Relaxed surfaces of Ni3Sb (Pmmn)

Miller indices refer to the conventional cell with roughly a = 4.2 Å, b = 5.3 Å, c = 4.5 Å. A slab's termination, or an adsorbate's site, needn't be the most stable one. Unless it was free, the lattice is the bulk crystal's, which may come from another functional.

A (110) slab (24 Ni and 8 Sb atoms), relaxed in r2SCAN:
32
Lattice="4.479 0 0 0 6.769 0 0 0 27.5048" pbc="T T F"
Sb 4.024 2.782 7.312
Sb 2.968 6.649 7.996
Ni 1.708 3.526 8.317
Ni 0.791 1.073 8.845
Ni 3.89 4.525 9.036
Ni 3.014 2.009 9.619
Ni 1.534 5.488 9.699
Ni 0.796 2.989 10.447
Ni 3.776 6.476 10.466
Ni 1.516 0.695 11.23
Ni 2.986 4.051 11.222
Sb 3.706 1.696 12.091
Sb 0.774 5.047 12.083
Ni 1.475 2.718 12.914
Ni 3.008 6.095 12.912
Ni 0.849 0.357 13.719
Ni 3.63 3.746 13.749
Ni 3.004 1.385 14.554
Ni 1.471 4.777 14.556
Sb 0.773 2.407 15.377
Sb 3.705 5.825 15.385
Ni 1.493 0.052 16.246
Ni 2.963 3.409 16.238
Ni 3.683 1.115 17.021
Ni 0.703 4.396 17.002
Ni 1.465 2.094 17.849
Ni 2.945 5.384 17.769
Ni 0.589 6.347 18.431
Ni 3.688 3.03 18.623
Ni 2.771 0.577 19.151
Sb 1.511 4.223 19.472
Sb 0.455 1.321 20.155

A (110) slab (24 Ni and 8 Sb atoms), relaxed in r2SCAN with the first 12 atoms held:
32
Lattice="4.479 0 0 0 6.769 0 0 0 26.6767" pbc="T T F"
Ni 1.466 2.721 11.274
Ni 3.013 6.106 11.274
Ni 0.826 0.362 12.099
Ni 3.653 3.746 12.099
Ni 3.013 1.387 12.924
Ni 1.466 4.772 12.924
Sb 0.8 2.416 13.752
Sb 3.679 5.801 13.752
Ni 1.466 0.061 14.581
Ni 3.013 3.445 14.581
Ni 3.653 1.086 15.406
Ni 0.826 4.47 15.406
Sb 0.853 0.952 7.138
Sb 3.626 4.337 7.138
Ni 3.067 2.006 7.991
Ni 1.412 5.39 7.991
Ni 0.83 3.015 8.744
Ni 3.649 6.399 8.744
Ni 1.479 0.663 9.625
Ni 3 4.048 9.625
Sb 3.694 1.686 10.429
Sb 0.785 5.071 10.429
Ni 1.498 2.106 16.215
Ni 2.981 5.49 16.215
Sb 3.712 3.148 17.039
Sb 0.767 6.533 17.039
Ni 3.058 0.735 17.977
Ni 1.421 4.12 17.977
Ni 0.833 1.775 18.663
Ni 3.646 5.159 18.663
Ni 2.952 2.773 19.291
Ni 1.527 6.158 19.291

A (001) slab (18 Ni and 6 Sb atoms), relaxed in r2SCAN:
24
Lattice="4.2439 0 0 0 5.2734 0 0 0 26.1165" pbc="T T F"
Sb 1.061 1.318 7.049
Ni 1.061 3.955 7.33
Ni 3.183 2.65 7.824
Ni 3.183 5.26 7.824
Ni 1.061 0.031 9.343
Ni 1.061 2.606 9.343
Ni 3.183 1.318 9.997
Sb 3.183 3.955 10.024
Sb 1.061 1.318 11.624
Ni 1.061 3.955 11.617
Ni 3.183 0.007 12.29
Ni 3.183 2.63 12.29
Ni 1.061 2.644 13.826
Ni 1.061 5.267 13.826
Ni 3.183 1.318 14.499
Sb 3.183 3.955 14.493
Sb 1.061 1.318 16.093
Ni 1.061 3.955 16.119
Ni 3.183 2.668 16.773
Ni 3.183 5.242 16.773
Ni 1.061 0.013 18.292
Ni 1.061 2.623 18.292
Ni 3.183 1.318 18.786
Sb 3.183 3.955 19.067

A (100) slab (18 Ni and 6 Sb atoms), relaxed in r2SCAN:
24
Lattice="4.479 0 0 0 5.2734 0 0 0 24.8897" pbc="T T F"
Sb 0.774 3.955 6.99
Ni 3.013 0.033 7.212
Ni 0.808 1.318 7.23
Ni 3.013 2.603 7.212
Ni 1.459 2.669 9.245
Ni 1.459 5.241 9.245
Sb 3.674 1.318 9.287
Ni 3.659 3.955 9.274
Ni 3.015 0 11.394
Ni 0.841 1.318 11.374
Ni 3.015 2.637 11.394
Sb 0.8 3.955 11.374
Ni 1.464 0 13.496
Sb 3.678 1.318 13.516
Ni 1.464 2.637 13.496
Ni 3.638 3.955 13.516
Ni 3.02 0.032 15.645
Ni 0.82 1.318 15.616
Ni 3.02 2.604 15.645
Sb 0.805 3.955 15.602
Ni 1.466 2.67 17.678
Ni 3.671 3.955 17.66
Ni 1.466 5.24 17.678
Sb 3.705 1.318 17.899

A (021) slab (30 Ni and 10 Sb atoms), relaxed in r2SCAN:
40
Lattice="4.2439 0 0 0 10.3949 0 0 0 24.207" pbc="T T F"
Sb 3.183 5.25 7.111
Ni 3.183 7.815 7.344
Ni 3.183 10.321 7.341
Ni 3.183 2.67 7.4
Sb 1.061 1.341 7.662
Ni 1.061 9.053 7.867
Ni 1.061 3.993 8.008
Ni 1.061 6.628 7.972
Ni 3.183 1.317 9.464
Ni 3.183 3.873 9.468
Ni 3.183 6.457 9.478
Sb 3.183 9.071 9.48
Ni 1.061 2.571 10.127
Ni 1.061 0.088 10.179
Sb 1.061 5.243 10.235
Ni 1.061 7.821 10.241
Sb 3.183 2.492 11.695
Ni 3.183 5.124 11.73
Ni 3.183 7.689 11.717
Ni 3.183 10.321 11.732
Ni 1.061 1.258 12.475
Ni 1.061 3.891 12.49
Ni 1.061 6.456 12.477
Sb 1.061 9.087 12.512
Ni 3.183 1.096 14.028
Ni 3.183 3.758 13.966
Sb 3.183 6.336 13.971
Ni 3.183 9.008 14.08
Sb 1.061 2.508 14.727
Ni 1.061 5.122 14.729
Ni 1.061 7.706 14.739
Ni 1.061 10.262 14.743
Ni 3.183 4.951 16.235
Ni 3.183 7.586 16.199
Ni 3.183 2.526 16.34
Sb 3.183 10.238 16.545
Ni 1.061 8.909 16.807
Ni 1.061 1.259 16.866
Ni 1.061 3.764 16.863
Sb 1.061 6.329 17.096
